Relaxed structures from a DFT study of gaseous InMe2; name: dimethylindium

They can include metastable forms and fragments. An ion may have rearranged or come apart. Learned potentials proposed many of the starting structures.

The neutral form of InMe2 (2 C, 6 H and 1 In atoms, doublet), relaxed in ωB97X-D3(BJ):
9
pbc="F F F"
In -1.143 0.091 -0.047
C 0.115 0.735 -1.713
H 0.768 1.541 -1.369
H 0.742 -0.104 -2.029
H -0.469 1.086 -2.562
C -0.145 -0.731 1.712
H -0.842 -0.951 2.52
H 0.371 -1.652 1.424
H 0.603 -0.015 2.065

The cation of InMe2 (2 C, 6 H and 1 In atoms, charge +1, singlet), relaxed in ωB97X-D3(BJ):
9
pbc="F F F"
In 0.001 0.001 0
C 0.144 0.818 -1.908
H 0.685 1.763 -1.856
H 0.679 0.124 -2.558
H -0.859 0.991 -2.303
C -0.144 -0.818 1.908
H -1.19 -0.827 2.219
H 0.243 -1.838 1.893
H 0.44 -0.214 2.605

The anion of InMe2 (2 C, 6 H and 1 In atoms, charge -1, singlet), relaxed in ωB97X-D3(BJ):
9
pbc="F F F"
In 0.839 -0.893 1.034
C -0.783 0.701 1.27
H -1.686 0.382 0.728
H -0.44 1.637 0.806
H -1.059 0.911 2.31
C 0.803 -0.722 -1.245
H -0.212 -0.941 -1.609
H 1.034 0.313 -1.535
H 1.505 -1.39 -1.758
